Relaxed structures: amorphous SiO2/HfO2 with an oxide layer of 75% Sr and 25% Be

Each slab has the added oxide between SiO2 below and HfO2 above. Learned potentials melted, quenched and relaxed it. DFT then relaxed only its middle, for up to 12 steps.

A slab (Be2Hf24O104Si24Sr6), relaxed in r2SCAN:
160
Lattice="10.5 0 0 0 10.5 0 0 0 29" pbc="T T F"
O 8.038 7.598 5.403
O 9.515 9.741 5.426
O 1.297 8.131 5.489
O 1.614 5.299 5.606
O 1.598 0.231 5.653
O 8.597 4.931 5.789
O 2.584 2.646 5.903
O 6.602 9.758 5.882
Si 8.099 9.102 6.033
Si 0.568 9.525 5.986
Si 1.216 6.733 6.329
O 4.185 0.449 6.364
O 0.085 3.268 6.401
Si 1.607 3.85 6.411
Si 8.619 6.443 6.367
Si 2.69 1.112 6.486
O 10.165 6.702 6.769
Si 9.147 3.828 6.864
O 7.977 2.748 7.03
Si 5.559 10.349 7.022
O 8.351 9.051 7.645
O 0.426 9.484 7.613
O 7.773 6.522 7.74
O 2.138 6.81 7.664
O 6.371 1.012 7.769
O 2.039 4.202 7.929
O 2.243 1.185 8.055
O 9.152 0.88 8.23
Si 7.746 1.691 8.226
O 5.19 9.317 8.254
O 9.245 4.48 8.373
Si 9.56 9.828 8.4
Si 2.451 5.575 8.677
Si 8.066 5.465 8.92
O 4.051 5.562 8.922
O 6.657 4.666 8.999
Si 2.449 0.937 9.657
O 7.557 2.275 9.719
Si 5.094 9.91 9.812
O 4.063 0.653 9.866
Si 5.31 5.097 9.851
O 9.688 9.389 9.921
O 1.761 9.979 9.947
O 1.634 5.539 10.082
O 8.487 5.936 10.411
O 6.552 10.436 10.39
O 1.767 2.096 10.474
O 5.902 6.304 10.79
O 4.636 8.732 10.83
Si 0.577 9.341 10.807
Sr 0.083 3.531 10.852
O 4.918 3.907 10.878
Si 7.22 1.297 10.982
O 0.79 7.77 11.03
Si 1.555 6.442 11.474
Si 7.293 5.981 11.599
O 8.685 1.214 11.69
O 3.082 6.847 11.884
O 6.228 1.957 12.065
O 7.195 4.428 12.124
Si 3.754 8.305 12.105
O 0.196 10.146 12.134
Si 5.772 3.539 12.252
O 2.621 9.445 12.428
O 0.762 5.519 12.519
O 7.6 7.03 12.723
Si 9.345 0.179 12.799
Be 8.727 8.054 12.942
O 8.231 9.545 13.072
O 5.1 3.775 13.632
O 4.406 8.47 13.632
O 9.939 7.572 13.662
Be 0.098 6.23 13.822
Si 3.137 9.807 13.959
O 9.809 1.01 14.098
O 3.827 0.687 14.174
Sr 6.098 0.077 14.384
O 10.31 5.498 15.182
O 2.394 9.072 15.166
O 7.67 1.612 15.358
O 2.469 6.034 15.392
Sr 3.813 4.03 15.513
Si 9.067 0.824 15.594
Sr 8.445 7.549 15.639
Sr 8.71 3.748 15.705
Hf 3.757 7.537 15.802
O 8.993 9.786 15.997
O 5.231 6.19 16.197
O 5.355 8.943 16.215
O 10.085 1.671 16.568
Hf 0.912 5.821 16.862
Sr 0.792 9.46 17.119
O 10.111 7.253 17.406
O 2.526 7.528 17.442
O 2.175 4.112 17.556
O 10.151 4.296 17.629
O 7.404 4.131 17.716
O 4.854 0.758 17.819
O 2.043 0.943 17.776
O 4.867 3.975 17.776
O 7.224 7.582 17.84
O 7.343 0.702 17.913
Hf 0.822 2.554 18.038
Hf 6.074 5.749 18.007
Hf 6.08 9.522 17.99
Hf 5.99 2.359 18.36
O 4.509 9.141 19.134
O 9.743 9.46 19.081
O 4.519 6.089 19.18
Hf 3.336 0.609 19.253
O 9.784 2.302 19.317
Hf 3.357 4.214 19.305
Hf 8.795 7.626 19.266
Hf 8.649 0.562 19.42
Hf 8.783 4.277 19.351
Hf 3.107 7.641 19.393
O 4.49 2.396 19.688
O 9.745 5.949 19.677
O 1.978 2.565 19.763
O 7.238 5.786 19.754
O 2.083 5.862 19.785
O 2.073 9.41 19.768
O 7.269 9.402 19.804
O 7.289 2.459 19.856
O 3.185 0.658 21.445
O 8.435 0.657 21.45
O 3.183 4.158 21.448
O 3.185 7.658 21.444
O 8.437 7.656 21.45
O 8.435 4.157 21.451
O 0.656 0.657 21.638
O 5.907 0.658 21.642
O 0.655 4.158 21.642
O 5.905 4.156 21.641
O 0.656 7.658 21.641
O 5.909 7.656 21.641
Hf 1.771 2.409 21.929
Hf 7.023 2.408 21.934
Hf 1.77 5.909 21.928
Hf 7.022 5.906 21.932
Hf 1.772 9.408 21.927
Hf 7.023 9.407 21.931
Hf 4.435 0.656 23.031
Hf 9.688 0.656 23.033
Hf 4.434 4.155 23.032
Hf 9.685 4.157 23.036
Hf 4.435 7.656 23.029
Hf 9.686 7.657 23.034
O 3.14 2.409 23.404
O 8.392 2.409 23.409
O 3.139 5.912 23.403
O 8.39 5.909 23.408
O 3.141 9.411 23.401
O 8.391 9.41 23.407
O 0.333 2.406 23.455
O 5.582 2.406 23.459
O 0.332 5.908 23.456
O 5.58 5.905 23.454
O 0.334 9.408 23.454
O 5.582 9.406 23.454

A slab (Be2Hf24O104Si24Sr6), relaxed in r2SCAN:
160
Lattice="10.5 0 0 0 10.5 0 0 0 29" pbc="T T F"
O 6.117 7.909 5.445
O 3.55 8.438 5.384
O 8.722 7.001 5.616
O 0.806 8.001 5.578
O 2.307 5.9 5.825
O 5.354 0.035 6.043
Si 2.321 7.546 6.006
O 6.654 5.325 6.086
Si 4.986 8.916 6.07
Si 7.18 6.887 6.176
O 6.625 2.439 6.448
Si 10.06 7.42 6.482
O 7.717 10.283 6.912
Si 6.469 0.862 6.968
O 0.992 3.598 7.019
Si 6.401 3.985 7.029
Si 1.484 5.181 7.073
O 0.138 6.085 7.243
O 9.618 8.591 7.534
O 4.889 4.062 7.598
O 2.421 7.739 7.621
O 7.299 7.582 7.662
O 4.834 8.659 7.677
Si 8.091 9.01 7.899
O 7.447 4.266 8.228
O 2.571 5.163 8.299
Si 1.266 2.675 8.354
O 0.709 1.144 8.466
O 2.889 2.609 8.545
Si 3.432 8.661 8.471
O 2.777 10.134 8.464
O 6.251 1.048 8.593
Si 3.678 4.028 8.665
Si 1.497 0.052 9.354
O 7.734 9.506 9.394
O 0.665 3.404 9.701
Si 7.322 4.686 9.767
O 0.656 9.241 9.763
Si 6.754 0.201 9.917
O 3.657 7.979 9.874
O 6.104 5.767 9.974
O 4.102 4.23 10.236
O 8.678 5.179 10.406
O 6.997 3.303 10.544
O 1.952 0.68 10.742
O 5.432 10.169 10.68
O 9.818 7.279 10.762
O 7.613 0.949 11.076
Si 5.011 5.278 11.082
Si 0.339 8.43 11.125
Si 0.393 3.434 11.305
Si 3.256 7.757 11.386
Si 7.875 2.453 11.61
O 9.48 2.681 11.612
Si 9.435 5.952 11.617
O 1.683 7.608 11.655
O 0.285 4.974 11.849
O 4.013 6.38 11.794
Si 2.283 1.246 12.211
O 1.603 2.74 12.182
Si 4.812 10.243 12.188
O 3.761 8.968 12.29
O 10.292 9.347 12.311
O 3.899 1.092 12.352
O 5.962 4.975 12.35
O 8.747 6.261 13
O 7.282 2.784 13.094
O 1.664 0.307 13.364
O 5.78 9.915 13.388
Si 6.212 3.951 13.634
O 4.723 3.377 13.8
Si 0.393 9.792 13.781
Sr 5.879 7.229 13.874
Sr 1.825 6.165 14.136
O 9.829 0.231 14.51
O 1.033 8.568 14.603
Sr 7.479 0.069 14.902
O 6.694 4.842 14.876
O 3.805 7.218 14.991
Sr 3.5 9.753 15.266
Sr 8.814 6.106 15.443
O 2.804 1.669 15.471
Hf 4.125 2.991 15.635
O 0.334 4.661 15.73
O 6.942 8.282 15.709
O 5.783 1.683 15.835
Sr 0.529 1.665 16.055
O 3.12 4.825 16.067
Be 3.742 6.347 16.275
O 5.038 6.49 17.338
Hf 1.239 5.071 17.4
O 2.471 6.837 17.434
O 10.395 6.836 17.42
O 10.286 9.986 17.447
O 5.123 10.058 17.407
O 2.481 9.882 17.473
O 7.604 10.348 17.492
O 7.511 3.221 17.614
O 4.897 3.352 17.552
O 7.633 6.483 17.625
Hf 6.433 8.429 17.62
Hf 6.217 1.407 17.762
O 1.837 3.072 17.887
Hf 1.036 8.502 17.933
Hf 6.281 4.922 17.995
O 10.175 1.722 18.775
Be 1.165 2.028 18.827
O 10.087 4.737 18.761
Hf 9.076 6.663 19.049
Hf 3.744 10.07 18.997
Hf 9.015 10.186 18.972
Hf 3.577 3.219 19.132
Hf 8.819 3.191 19.143
Hf 3.746 6.683 19.108
O 4.757 1.423 19.167
O 4.913 8.34 19.193
O 7.688 8.451 19.336
O 10.17 8.416 19.445
O 7.654 1.414 19.547
O 4.915 4.949 19.455
O 2.379 5.006 19.485
O 2.295 1.404 19.619
O 7.623 4.935 19.607
O 2.367 8.385 19.576
O 3.536 3.18 21.215
O 8.785 3.178 21.214
O 3.537 6.669 21.214
O 8.785 6.675 21.213
O 3.539 10.17 21.209
O 8.792 10.172 21.213
O 1.006 3.173 21.404
O 6.257 3.175 21.408
O 1.007 6.672 21.405
O 6.258 6.673 21.41
O 1.012 10.173 21.412
O 6.262 10.171 21.402
Hf 2.123 1.424 21.694
Hf 7.375 1.425 21.69
Hf 2.126 4.924 21.696
Hf 7.375 4.924 21.696
Hf 2.126 8.422 21.692
Hf 7.378 8.422 21.695
Hf 4.788 3.173 22.8
Hf 10.037 3.173 22.798
Hf 4.789 6.671 22.801
Hf 10.04 6.672 22.799
Hf 4.791 10.17 22.793
Hf 10.038 10.172 22.801
O 0.682 1.424 23.223
O 3.492 1.425 23.165
O 5.933 1.42 23.215
O 8.739 1.427 23.166
O 0.686 4.92 23.222
O 3.493 4.93 23.174
O 5.937 4.92 23.225
O 8.744 4.93 23.171
O 0.688 8.42 23.221
O 3.495 8.423 23.164
O 5.938 8.425 23.222
O 8.746 8.425 23.171

A slab (Be2Hf24O104Si24Sr6), relaxed in r2SCAN:
160
Lattice="10.5 0 0 0 10.5 0 0 0 29" pbc="T T F"
O 10.174 3.996 5.416
O 0.719 6.55 5.484
O 10.313 9.225 5.576
O 7.575 3.194 5.718
O 9.475 1.37 5.807
O 2.319 4.42 5.794
O 6.128 1.006 5.894
Si 0.816 5 6.048
Si 9.132 2.937 6.124
O 4.923 3.544 6.068
Si 0.765 8.012 6.187
O 2.261 8.677 6.247
O 4.152 6.164 6.336
Si 6.217 2.586 6.395
Si 10.264 0.127 6.46
O 5.412 8.695 6.47
O 3.888 0.28 6.647
Si 3.755 4.588 6.567
O 1.303 0.606 6.676
Si 5.433 10.312 6.788
Si 2.505 10.096 7.049
Si 4.936 7.294 7.213
O 0.504 5.069 7.646
O 9.269 3.171 7.728
O 6.242 6.45 7.66
O 0.287 7.834 7.732
O 9.679 10.195 7.923
O 6.409 2.52 8.02
O 3.454 4.271 8.131
O 8.171 8.088 8.081
O 6.099 10.469 8.271
Si 9.75 4.507 8.513
O 4.032 7.667 8.517
Si 9.619 8.668 8.481
O 8.523 5.543 8.639
O 2.544 9.824 8.642
Si 7.463 6.754 8.653
Si 6.594 1.3 9.081
Si 3.833 3.15 9.469
Si 3.213 8.629 9.527
O 4.93 1.873 9.632
O 2.249 2.645 9.688
O 7.84 1.217 10.033
O 10.35 4.149 9.972
O 9.926 8.717 10.043
O 6.855 7.043 10.099
O 2.123 7.709 10.337
Si 0.939 3.003 10.549
O 10.432 1.729 10.708
O 4.163 9.286 10.664
O 4.248 4.025 10.774
Si 8.957 1.329 11.242
Si 9.661 8.879 11.639
Si 7.053 7.182 11.698
Si 1.844 7.564 11.929
O 8.619 7.679 11.908
O 9.077 10.362 11.884
O 1.274 3.676 11.961
Si 4.474 8.954 12.228
O 8.399 2.433 12.275
Si 4.401 3.474 12.34
O 5.963 8.239 12.263
O 0.613 8.584 12.348
Sr 9.353 5.101 12.431
O 7.048 5.823 12.464
O 1.36 6.109 12.459
O 3.231 7.91 12.693
O 3.547 2.263 12.832
O 5.983 3.414 12.782
Si 1.986 4.665 13.082
O 3.625 4.803 13.101
O 4.485 10 13.383
Si 7.349 2.868 13.537
O 8.179 4.067 14.241
O 8.841 9.012 14.225
O 1.294 4.273 14.449
O 7.063 1.675 14.546
Sr 5.931 5.54 14.645
Sr 6.599 9.684 14.68
Sr 3.113 2.244 15.217
Sr 3.292 8.898 15.237
Hf 10.25 9.233 15.425
O 5.284 7.642 15.611
Be 6.003 2.038 15.734
O 5.274 3.481 15.675
O 0.882 0.345 15.785
O 5.048 0.704 15.85
O 0.913 7.72 15.853
Sr 9.964 3.95 16.068
O 9.114 5.943 17.22
O 9.093 1.977 17.264
O 6.535 5.658 17.331
O 9.602 9.252 17.328
O 6.52 2.139 17.413
O 6.68 9.274 17.392
O 4.024 5.682 17.465
O 4.037 9.197 17.496
O 3.917 2.27 17.602
Hf 5.46 7.416 17.62
Hf 0.144 0.82 17.697
Hf 5.367 3.949 17.716
Hf 0.172 7.091 17.694
Hf 5.408 0.414 17.816
O 1.065 2.623 17.798
O 1.072 5.31 17.846
Be 0.585 3.987 18.738
O 1.752 0.307 18.839
Hf 8.036 5.69 18.913
O 1.763 7.58 18.86
Hf 8.107 9.21 18.948
Hf 8.033 2.192 18.958
Hf 2.808 5.658 19.046
Hf 2.706 2.244 19.112
O 6.974 3.94 19.127
O 7.002 7.465 19.1
Hf 2.939 9.177 19.131
O 6.991 0.433 19.258
O 9.577 3.967 19.33
O 9.533 0.468 19.418
O 9.529 7.454 19.398
O 4.219 0.436 19.513
O 4.248 3.994 19.47
O 4.261 7.448 19.46
O 1.779 3.967 19.726
O 3.14 2.215 21.124
O 8.391 2.217 21.128
O 3.131 5.7 21.127
O 8.381 5.701 21.128
O 3.138 9.204 21.126
O 8.39 9.204 21.127
O 0.414 2.206 21.319
O 5.665 2.21 21.321
O 0.408 5.703 21.323
O 5.657 5.709 21.328
O 0.415 9.201 21.315
O 5.66 9.206 21.322
Hf 4.55 0.459 21.61
Hf 9.801 0.453 21.609
Hf 4.544 3.957 21.613
Hf 9.791 3.953 21.614
Hf 4.544 7.456 21.614
Hf 9.796 7.452 21.611
Hf 1.882 2.206 22.706
Hf 7.133 2.209 22.711
Hf 1.877 5.701 22.71
Hf 7.128 5.706 22.714
Hf 1.881 9.201 22.706
Hf 7.131 9.206 22.708
O 0.733 0.451 23.134
O 3.172 0.458 23.075
O 5.984 0.457 23.136
O 8.424 0.458 23.075
O 0.727 3.953 23.14
O 3.168 3.955 23.084
O 5.977 3.957 23.143
O 8.418 3.957 23.09
O 0.729 7.454 23.139
O 3.169 7.454 23.081
O 5.979 7.461 23.144
O 8.421 7.454 23.079

A slab (Be2Hf24O104Si24Sr6), relaxed in r2SCAN:
160
Lattice="10.5 0 0 0 10.5 0 0 0 29" pbc="T T F"
O 3.506 0.895 5.247
O 6.03 0.002 5.374
O 0.724 1.404 5.397
O 8.492 1.073 5.475
O 3.828 8.836 5.686
Si 4.524 10.298 5.91
Si 2.151 1.126 6.13
O 1.508 7.546 6.247
Si 7.138 0.727 6.32
Si 9.848 1.529 6.254
O 7.426 4.479 6.303
O 4.62 3.964 6.359
O 1.972 4.996 6.456
O 9.909 5.659 6.537
O 9.697 3.078 6.661
Si 2.565 8.672 6.73
O 6.497 2.115 6.89
Si 0.924 6.165 6.921
O 1.912 10.171 6.851
O 2.488 2.455 7.026
Si 6.124 3.7 6.962
Si 3.104 3.962 7.026
Si 8.919 4.444 7.009
O 4.598 0.019 7.548
O 7.571 10.186 7.503
O 9.974 0.565 7.567
O 3.237 8.404 8.204
Si 8.942 10.105 8.385
O 6.092 4.233 8.505
O 3.309 4.565 8.491
O 0.801 6.593 8.49
O 8.658 4.427 8.627
O 9.435 8.549 8.62
Si 4.135 9.627 8.833
Si 10.442 7.621 9.449
Si 7.321 4.443 9.531
O 5.428 9.055 9.585
O 4.846 2.314 9.719
Si 3.715 3.544 9.727
O 3.237 0.039 9.869
O 8.957 0.013 9.958
O 2.369 2.745 10.036
O 0.793 0.83 10.314
O 7.127 5.827 10.309
O 0.676 8.742 10.379
O 9.574 6.706 10.46
Si 2.313 1.216 10.637
O 7.121 3.306 10.685
Si 10.322 10.163 10.848
Si 5.602 2.882 11.064
O 4.488 4.223 11.059
O 7.375 8.197 11.147
Si 5.874 8.825 11.141
Si 8.12 6.78 11.163
O 6.112 10.255 11.83
O 4.726 7.996 11.89
O 2.618 1.215 12.197
O 5.537 2.11 12.442
O 10.171 10.051 12.404
Sr 2.687 9.326 12.608
O 8.326 6.274 12.689
Sr 4.117 5.988 12.931
Si 5.755 0.59 13.165
O 4.485 0.028 13.939
O 7.052 0.831 14.135
O 6.111 5.139 14.388
Hf 8.117 5.452 14.422
O 8.133 3.226 14.47
O 2.48 7.448 14.472
Sr 2.831 1.704 14.629
O 3.613 4.26 14.602
Sr 9.484 10.425 14.63
Be 6.918 2.252 14.676
O 1.571 9.996 14.852
O 9.973 4.742 15.153
Si 5.088 4.181 15.269
O 5.618 2.707 15.378
Si 1.63 8.489 15.426
O 0.075 7.869 15.492
Si 9.335 3.308 15.607
O 10.399 2.081 15.654
O 8.208 6.814 15.785
Sr 2.03 5.561 16.14
Si 9.3 7.738 16.529
O 8.648 9.204 16.726
O 5.002 4.826 16.776
Be 0.703 2.345 16.999
O 1.926 3.235 16.98
O 8.461 3.413 16.975
O 2.119 8.343 16.98
Sr 5.185 9.464 17.809
O 9.709 7.341 18.053
O 3.139 0.276 18.438
O 0.168 2.243 18.419
O 7.194 0.202 18.517
O 3.087 5.389 18.545
Hf 5.151 4.365 18.656
O 10.412 4.848 18.699
O 7.046 5.359 18.65
Hf 1.901 9.207 18.818
O 10.494 10.036 18.79
Hf 8.514 3.898 18.896
Hf 8.545 9.182 18.875
Hf 1.714 3.738 19.018
O 6.738 8.116 18.959
O 6.505 2.936 19.179
O 3.754 3.005 19.318
O 3.722 8.24 19.33
Hf 10.305 6.412 20.044
O 1.377 7.64 19.998
Hf 10.447 1.141 20.11
Hf 7.02 1.252 20.147
Hf 3.343 1.23 20.181
O 8.794 2.418 20.219
Hf 3.184 6.579 20.166
Hf 7.055 6.635 20.178
O 8.802 7.75 20.394
O 1.582 2.39 20.489
O 5.106 5.641 20.457
O 5.168 0.395 20.601
O 8.633 5.21 20.643
O 1.747 10.386 20.648
O 8.642 10.437 20.638
O 1.602 5.188 20.661
O 3.392 1.194 22.307
O 6.896 1.195 22.309
O 10.397 1.196 22.303
O 3.384 6.446 22.3
O 6.888 6.445 22.296
O 10.399 6.445 22.3
O 3.395 3.918 22.5
O 6.9 3.92 22.497
O 10.398 3.919 22.502
O 3.391 9.17 22.501
O 6.893 9.169 22.492
O 10.392 9.17 22.495
Hf 1.646 5.036 22.788
Hf 5.145 5.035 22.782
Hf 8.649 5.034 22.784
Hf 1.641 10.287 22.788
Hf 5.143 10.287 22.791
Hf 8.644 10.287 22.787
Hf 3.397 2.449 23.891
Hf 10.398 2.448 23.891
Hf 6.898 2.452 23.891
Hf 3.389 7.697 23.885
Hf 6.89 7.699 23.88
Hf 10.392 7.701 23.885
O 1.644 1.156 24.263
O 5.146 1.157 24.264
O 8.651 1.156 24.261
O 1.648 3.598 24.318
O 5.149 3.599 24.311
O 8.647 3.599 24.318
O 1.642 6.407 24.262
O 5.139 6.406 24.25
O 8.642 6.408 24.251
O 1.638 8.849 24.315
O 5.143 8.846 24.313
O 8.639 8.849 24.312

A slab (Be2Hf24O104Si24Sr6), relaxed in r2SCAN:
160
Lattice="10.5 0 0 0 10.5 0 0 0 29" pbc="T T F"
O 4.682 3.587 5.408
O 3.889 1.062 5.492
O 7.399 4.626 5.52
O 5.248 6.187 5.485
O 4.439 8.883 5.582
O 2.062 2.992 5.845
O 0.279 1.008 5.925
Si 5.783 4.693 5.903
Si 3.622 2.554 6.131
O 9.86 3.636 6.096
O 8.658 9.953 6.181
O 9.553 6.292 6.254
Si 5.192 7.603 6.28
Si 4.602 10.347 6.289
Si 0.587 2.57 6.417
Si 8.778 4.847 6.42
O 6.201 0.14 6.457
O 6.732 8.081 6.557
O 0.325 8.695 6.692
Si 10.162 10.208 6.722
Si 7.301 9.563 6.96
Si 10.303 7.266 7.345
O 5.727 4.439 7.496
O 4.367 7.405 7.65
O 3.867 2.398 7.751
O 4.069 10.345 7.835
O 0.714 2.523 8.032
O 8.222 4.952 7.967
O 1.017 6.368 7.961
O 10.142 0.188 8.276
O 9.318 7.638 8.59
O 7.586 9.566 8.562
Si 6.739 4.906 8.653
Si 4.22 1.172 8.777
O 5.872 1.485 8.939
Si 10.347 1.604 9.043
O 8.725 2.069 9.116
Si 4.479 6.776 9.124
O 3.214 5.841 9.437
O 5.889 6.022 9.378
Si 1.698 6.447 9.425
Si 7.173 2.136 9.649
Si 8.389 8.595 9.576
O 6.902 3.76 9.834
O 1.893 8.014 9.85
O 3.363 1.045 10.067
O 4.772 8.025 10.127
O 0.604 1.615 10.46
O 7.456 7.582 10.455
O 0.867 5.638 10.557
O 8.734 9.666 10.832
Be 2.143 1.062 11.018
O 7.147 1.367 11.069
Si 6.008 7.939 11.179
Si 1.919 8.54 11.4
O 1.759 10.088 11.698
Si 7.509 10.443 11.671
O 6.215 9.449 11.778
O 0.529 7.783 11.962
Si 0.553 6.148 12.105
O 5.693 6.821 12.3
O 3.175 7.999 12.276
O 2.653 1.897 12.402
Sr 0.364 3.002 12.538
Sr 7.412 4.948 12.588
O 4.107 4.263 12.665
O 9.784 5.41 12.666
O 8.463 2.889 12.913
O 1.823 5.806 13.052
Hf 3.842 6.193 13.068
O 7.966 0.252 13.186
Si 3.379 2.974 13.392
Sr 10.083 9.414 13.472
Sr 3.5 10.229 13.604
Si 8.463 1.678 13.935
O 4.593 2.189 14.204
O 9.999 1.313 14.321
O 2.206 3.414 14.408
O 1.529 8.994 14.732
O 8.655 8.131 14.776
O 6.449 4.78 14.861
O 4.085 6.356 14.977
O 7.544 1.925 15.243
Sr 1.354 5.252 15.52
Hf 5.841 2.883 15.616
O 6.226 8.383 15.943
O 3.708 9.198 15.973
Si 7.883 8.243 16.136
Hf 5.721 6.138 16.152
Si 2.166 8.711 16.171
Be 5.076 9.214 16.624
Sr 10.292 0.925 16.682
O 1.958 7.193 16.818
O 7.798 6.737 16.89
O 5.245 1.625 16.985
O 5.295 4.364 17.07
O 8.582 9.286 17.199
O 1.344 9.585 17.284
O 1.526 4.704 17.956
O 5.079 6.703 18.108
O 5.205 9.684 18.085
O 8.715 4.533 18.199
O 8.597 1.362 18.305
O 1.58 1.517 18.296
Hf 8.385 6.388 18.812
Hf 1.817 6.59 18.774
Hf 5.125 1.36 18.901
Hf 5.087 4.591 19.103
Hf 8.382 9.973 19.115
Hf 1.768 10.134 19.148
O 3.809 2.978 19.212
O 2.921 8.278 19.239
O 6.387 2.964 19.297
Hf 1.727 3.223 19.268
O 7.253 8.164 19.326
Hf 8.497 3.02 19.388
O 10.364 6.616 19.416
Hf 5.132 8.265 19.377
O 10.32 10.312 19.696
O 3.495 0.404 19.796
O 6.74 0.372 19.816
O 3.303 5.573 19.758
O 6.819 5.574 19.788
O 10.39 2.925 19.91
O 1.591 4.276 21.361
O 5.09 4.276 21.361
O 8.585 4.278 21.364
O 1.6 9.526 21.358
O 5.102 9.526 21.362
O 8.596 9.528 21.358
O 1.593 1.555 21.551
O 5.095 1.554 21.558
O 8.593 1.558 21.555
O 1.595 6.805 21.555
O 5.097 6.805 21.558
O 8.595 6.806 21.556
Hf 3.344 0.442 21.841
Hf 6.844 0.441 21.844
Hf 10.343 0.443 21.837
Hf 3.344 5.692 21.842
Hf 6.844 5.691 21.846
Hf 10.343 5.692 21.844
Hf 1.591 3.027 22.945
Hf 5.091 3.029 22.947
Hf 8.591 3.028 22.948
Hf 1.597 8.28 22.943
Hf 5.099 8.279 22.948
Hf 8.598 8.279 22.945
O 3.339 4.326 23.319
O 6.834 4.323 23.322
O 10.336 4.323 23.318
O 3.349 9.577 23.319
O 6.85 9.575 23.32
O 10.347 9.575 23.31
O 3.338 1.884 23.367
O 6.842 1.881 23.372
O 10.343 1.88 23.368
O 3.346 7.135 23.367
O 6.848 7.131 23.373
O 10.348 7.133 23.372

A slab (Be2Hf24O104Si24Sr6), relaxed in r2SCAN:
160
Lattice="10.5 0 0 0 10.5 0 0 0 29" pbc="T T F"
O 6.951 3.549 5.307
O 6.337 0.711 5.377
O 8.089 6.135 5.633
O 4.456 2.57 5.678
O 9.718 8.455 5.689
Si 6.037 2.273 5.818
O 1.895 8.942 5.841
O 7.079 8.586 5.859
O 0.237 0.528 5.984
Si 8.378 7.651 6.225
O 2.039 2.406 6.314
Si 7.242 4.876 6.279
Si 0.393 9.435 6.283
O 4.548 9.423 6.348
Si 6.135 9.835 6.298
O 3.613 6.975 6.368
O 5.799 5.492 6.673
Si 3.227 8.515 6.696
O 9.952 2.892 6.805
Si 0.662 1.818 6.89
Si 3.451 2.865 6.933
O 3.433 4.455 7.215
Si 4.321 5.8 7.239
O 6.229 2.314 7.416
O 8.01 4.345 7.624
O 8.595 7.397 7.812
O 6.647 10.227 7.796
O 0.296 9.447 7.896
Si 8.977 3.139 8.088
O 2.76 8.645 8.27
Si 6.831 1.205 8.417
O 3.767 2.085 8.35
O 0.946 1.65 8.501
O 8.358 1.677 8.519
O 4.397 6.359 8.735
Si 1.286 8.733 8.957
O 0.512 7.299 9.134
Si 9.316 7.541 9.295
O 9.843 3.54 9.412
O 5.93 1.353 9.746
Si 4.476 2.249 9.831
Si 0.541 2.469 9.829
O 4.857 3.85 9.937
O 9.154 8.986 9.938
Si 4.613 5.456 10.078
O 8.483 6.515 10.317
O 1.734 3.412 10.403
O 1.622 9.415 10.405
O 0.018 1.351 10.803
O 3.193 5.679 10.832
O 5.858 6.126 10.798
Sr 4.663 9.707 10.796
O 3.789 1.47 11.017
Be 8.283 9.375 11.118
O 6.912 8.544 11.21
Si 7.184 6.94 11.33
Si 2.186 4.555 11.448
O 0.832 5.342 11.901
Si 1.5 9.283 12.044
O 8.702 10.391 12.135
Si 9.893 0.948 12.264
Sr 8.947 4.457 12.435
O 0.618 7.975 12.423
O 3.024 9.15 12.56
O 3.06 3.983 12.689
O 0.783 0.056 12.834
O 7.478 6.371 12.775
O 9.563 2.288 13.011
Si 0.721 6.507 13.112
O 4.646 7.218 13.64
Be 3.97 8.569 13.708
Hf 3.858 5.424 13.976
O 9.972 6.07 13.98
O 2.05 6.362 14
Sr 2.807 1.942 14.127
O 4.532 9.683 14.637
O 5.478 5.027 15.058
Sr 6.836 6.988 15.072
O 0.782 2.306 15.201
O 3.115 4.26 15.506
Sr 0.638 9.906 15.72
Sr 0.781 5.085 15.835
O 2.619 8.411 15.961
Si 3.783 9.584 16.058
O 3.042 0.553 16.305
O 9.22 1.002 16.282
Si 10.137 2.343 16.311
O 9.259 3.727 16.376
Hf 4.646 4.414 16.887
O 8.633 6.563 17.092
O 6.253 3.245 17.202
O 4.561 8.988 17.354
O 9.73 9.132 17.493
O 6.19 0.686 17.61
O 6.249 5.767 17.586
O 0.578 2.256 17.726
O 1.186 6.431 17.702
Hf 7.83 4.408 17.81
Hf 8.134 0.416 17.914
O 7.366 8.902 17.911
Si 8.692 7.904 17.98
O 3.906 2.844 18.142
O 3.795 5.838 18.07
Hf 2.779 7.698 18.077
O 1.83 9.656 18.126
Hf 2.687 1.177 18.331
O 8.214 2.424 18.575
Hf 5.767 2.158 18.993
O 9.323 4.551 19.192
Hf 5.604 9.428 19.182
O 4.239 0.558 19.336
O 9.498 0.499 19.441
Hf 0.321 5.894 19.421
Hf 5.409 6.177 19.431
O 9.452 7.637 19.41
Hf 0.295 9.451 19.404
Hf 10.152 2.564 19.526
O 4.195 7.883 19.537
O 6.442 4.224 19.694
O 6.824 0.523 19.9
O 1.413 0.897 19.88
O 1.235 4.126 19.859
O 6.666 7.634 19.88
O 1.522 7.684 19.858
O 0.262 2.434 21.5
O 5.511 2.434 21.506
O 0.262 5.935 21.501
O 5.512 5.934 21.507
O 0.263 9.433 21.502
O 5.513 9.433 21.506
O 2.79 2.429 21.702
O 8.038 2.429 21.702
O 2.79 5.929 21.7
O 8.038 5.93 21.701
O 2.791 9.429 21.698
O 8.04 9.428 21.702
Hf 1.678 0.679 21.985
Hf 6.927 0.678 21.991
Hf 1.677 4.179 21.985
Hf 6.926 4.179 21.99
Hf 1.677 7.679 21.984
Hf 6.926 7.679 21.99
Hf 4.263 2.428 23.091
Hf 9.515 2.428 23.086
Hf 4.262 5.928 23.09
Hf 9.514 5.929 23.087
Hf 4.262 9.427 23.089
Hf 9.515 9.427 23.088
O 0.309 0.683 23.458
O 3.117 0.678 23.513
O 5.558 0.681 23.463
O 8.37 0.678 23.514
O 0.309 4.18 23.457
O 3.117 4.18 23.512
O 5.558 4.181 23.464
O 8.369 4.179 23.512
O 0.31 7.682 23.459
O 3.116 7.679 23.512
O 5.558 7.682 23.464
O 8.369 7.678 23.515
